Relaxed surfaces of Ti2Nb2GaC3 (P63/mmc)

Miller indices refer to the conventional cell with roughly a = 3.1 Å, c = 23.7 Å. A slab's termination, or an adsorbate's site, needn't be the most stable one. Unless it was free, the lattice is the bulk crystal's, which may come from another functional.

A (10-10) slab (24 C, 8 Ga, 16 Nb and 16 Ti atoms), relaxed in r2SCAN:
64
Lattice="3.1232 0 0 0 23.5486 0 0 0 30.1072" pbc="T T F"
Ga 0 17.661 7.862
Ti 1.562 15.475 8.496
Ti 1.562 19.848 8.496
C 0 14.339 9.175
C 0 20.984 9.175
Nb 1.562 13.113 10.232
Ga 1.562 17.661 10.198
Nb 1.562 22.21 10.232
C 0 0.047 10.929
C 0 11.728 10.929
Ti 0 15.558 11.026
Ti 0 19.765 11.026
C 1.562 14.425 11.91
C 1.562 20.898 11.91
Nb 1.562 1.172 11.975
Nb 1.562 10.602 11.975
C 0 2.635 12.764
C 0 9.14 12.764
Nb 0 13.121 12.807
Nb 0 22.202 12.807
Ga 0 17.661 12.891
C 1.562 0.015 13.667
Ti 1.562 3.67 13.659
Ti 1.562 8.105 13.659
C 1.562 11.759 13.667
Ti 1.562 15.508 13.714
Ti 1.562 19.815 13.714
Ga 0 5.887 14.561
C 0 14.437 14.631
C 0 20.886 14.631
Nb 0 1.292 14.682
Nb 0 10.482 14.682
Nb 1.562 13.067 15.425
Nb 1.562 22.256 15.425
C 1.562 2.663 15.477
C 1.562 9.111 15.477
Ga 1.562 17.661 15.546
Ti 0 3.733 16.393
Ti 0 8.041 16.393
C 0 11.79 16.441
Ti 0 15.444 16.449
Ti 0 19.879 16.449
C 0 23.533 16.441
Ga 1.562 5.887 17.217
Nb 1.562 1.347 17.3
Nb 1.562 10.428 17.3
C 1.562 14.409 17.344
C 1.562 20.914 17.344
Nb 0 12.946 18.132
Nb 0 22.377 18.132
C 0 2.651 18.197
C 0 9.123 18.197
Ti 1.562 3.784 19.081
Ti 1.562 7.99 19.081
C 1.562 11.821 19.178
C 1.562 23.502 19.178
Nb 0 1.339 19.876
Ga 0 5.887 19.909
Nb 0 10.436 19.876
C 1.562 2.564 20.932
C 1.562 9.21 20.932
Ti 0 3.701 21.612
Ti 0 8.073 21.612
Ga 1.562 5.887 22.245

A (0001) slab (6 C, 2 Ga, 4 Nb and 4 Ti atoms), relaxed in r2SCAN with the first 9 atoms held:
16
Lattice="3.1232 0 0 -1.5616 2.7048 0 0 0 36.1913" pbc="T T F"
Nb 0 1.803 12.458
C 1.562 0.902 13.797
Ti 0 0 14.89
Ga 0 1.803 17.027
Ti 0 0 19.164
C 1.562 0.902 20.257
Nb 0 1.803 21.596
C 0 0 22.914
Nb 1.562 0.902 24.232
Ti 0 0 7.445
C 0 1.803 8.46
Nb 1.562 0.902 9.847
C 0 0 11.152
C 0 1.803 25.556
Ti 0 0 26.664
Ga 1.562 0.902 28.759

A (10-12) slab (24 C, 8 Ga, 16 Nb and 16 Ti atoms), relaxed in r2SCAN:
64
Lattice="3.1232 0 0 0 24.162 0 0 0 29.6398" pbc="T T F"
Ti 0 19.107 7.733
C 1.562 20.121 8.493
Ga 0 16.611 8.839
Ti 1.562 14.425 9.248
C 0 13.164 9.667
Nb 0 21.096 9.821
Ti 1.562 18.575 10.087
Nb 1.562 11.73 10.395
C 0 10.214 10.768
C 1.562 22.283 10.778
C 0 19.468 11.215
Ga 1.562 16.177 11.358
Nb 1.562 8.896 11.546
Ti 0 13.921 11.752
C 0 7.299 12.002
Nb 0 23.177 12.029
C 1.562 12.617 12.321
Nb 1.562 20.547 12.35
Ti 1.562 6.107 12.661
Ti 0 18.024 12.768
Nb 0 11.146 12.915
C 1.562 0.255 13.075
Ga 0 3.784 13.194
C 1.562 9.645 13.459
C 0 21.716 13.467
C 1.562 18.891 13.885
Ti 0 1.159 14.112
Ga 0 15.576 14.126
Nb 0 8.19 14.169
Ti 1.562 13.25 14.305
C 1.562 6.695 14.658
Nb 1.562 22.784 14.708
Nb 0 20.09 14.932
C 0 12.016 14.982
Ti 0 5.462 15.335
Ga 1.562 3.136 15.514
Nb 1.562 10.522 15.471
Ti 1.562 17.553 15.528
C 0 23.983 15.755
C 0 9.067 16.181
C 1.562 21.157 16.173
Ga 1.562 14.928 16.446
C 0 18.457 16.565
Nb 1.562 7.566 16.725
Ti 1.562 0.688 16.871
Ti 0 12.605 16.978
C 0 6.095 17.319
Nb 0 22.327 17.289
C 1.562 11.413 17.638
Nb 1.562 19.697 17.611
Ti 1.562 4.791 17.887
Nb 0 9.816 18.094
Ga 0 2.535 18.282
C 1.562 23.406 18.425
C 1.562 8.497 18.872
C 0 20.59 18.862
Nb 0 6.982 19.245
Ti 0 0.136 19.553
Nb 1.562 21.778 19.819
C 1.562 5.548 19.972
Ti 0 4.287 20.392
Ga 1.562 2.101 20.801
C 0 22.752 21.147
Ti 1.562 23.767 21.906

A (10-11) slab (24 C, 8 Ga, 16 Nb and 16 Ti atoms), relaxed in r2SCAN with the first 40 atoms held:
64
Lattice="3.1232 0 0 1.5616 23.7034 0 0 0 30.211" pbc="T T F"
Ga 1.562 17.032 11.625
C 3.123 11.08 11.849
Nb 1.562 21.571 12.146
Ti 3.123 14.805 12.276
C 3.123 1.817 12.6
Nb 1.562 9.668 12.594
Ti 3.123 19.052 12.764
C 1.562 13.617 13.048
C 3.123 22.778 13.192
C 3.123 8.234 13.337
Ti 1.562 2.799 13.62
Nb 3.123 12.183 13.79
C 1.562 20.034 13.785
Ti 1.562 7.046 14.108
Nb 3.123 0.28 14.238
Ga 3.123 16.723 14.312
C 1.562 10.771 14.536
Ga 3.123 4.82 14.76
Nb 3.123 21.263 14.833
Ti 1.562 14.497 14.964
C 1.562 1.508 15.287
Nb 3.123 9.36 15.281
Ti 1.562 18.744 15.451
C 3.123 13.309 15.735
C 1.562 22.469 15.879
C 1.562 7.926 16.024
Ti 3.123 2.491 16.307
Nb 1.562 11.875 16.477
C 3.123 19.726 16.472
Ti 3.123 6.737 16.795
Nb 3.123 23.675 16.925
Ga 1.562 16.414 16.999
C 3.123 10.463 17.223
Ga 1.562 4.511 17.447
Nb 1.562 20.954 17.52
Ti 3.123 14.188 17.651
C 3.123 1.2 17.974
Nb 1.562 9.051 17.968
C 1.562 13 18.422
C 3.123 22.16 18.566
Ti 3.123 19.65 7.744
C 1.562 20.761 8.372
Ga 3.123 17.215 9.113
Nb 3.123 21.866 9.59
Ti 1.562 15.041 9.747
Ti 1.562 19.354 10.088
C 3.123 13.828 10.311
C 1.562 23.16 10.453
C 3.123 20.375 11.121
Nb 1.562 12.506 11.236
Nb 1.562 0.456 11.623
C 3.123 7.643 18.707
Ti 1.562 2.214 18.992
Nb 3.123 11.457 19.062
Ti 1.562 6.429 19.472
Nb 1.562 23.416 19.48
Ga 3.123 4.228 20.043
C 1.562 10.222 19.98
Nb 3.123 8.761 20.529
C 1.562 0.794 20.68
C 1.562 7.426 21.442
Ti 3.123 1.856 21.491
Ti 3.123 6.211 21.986
Ga 1.562 3.962 22.357
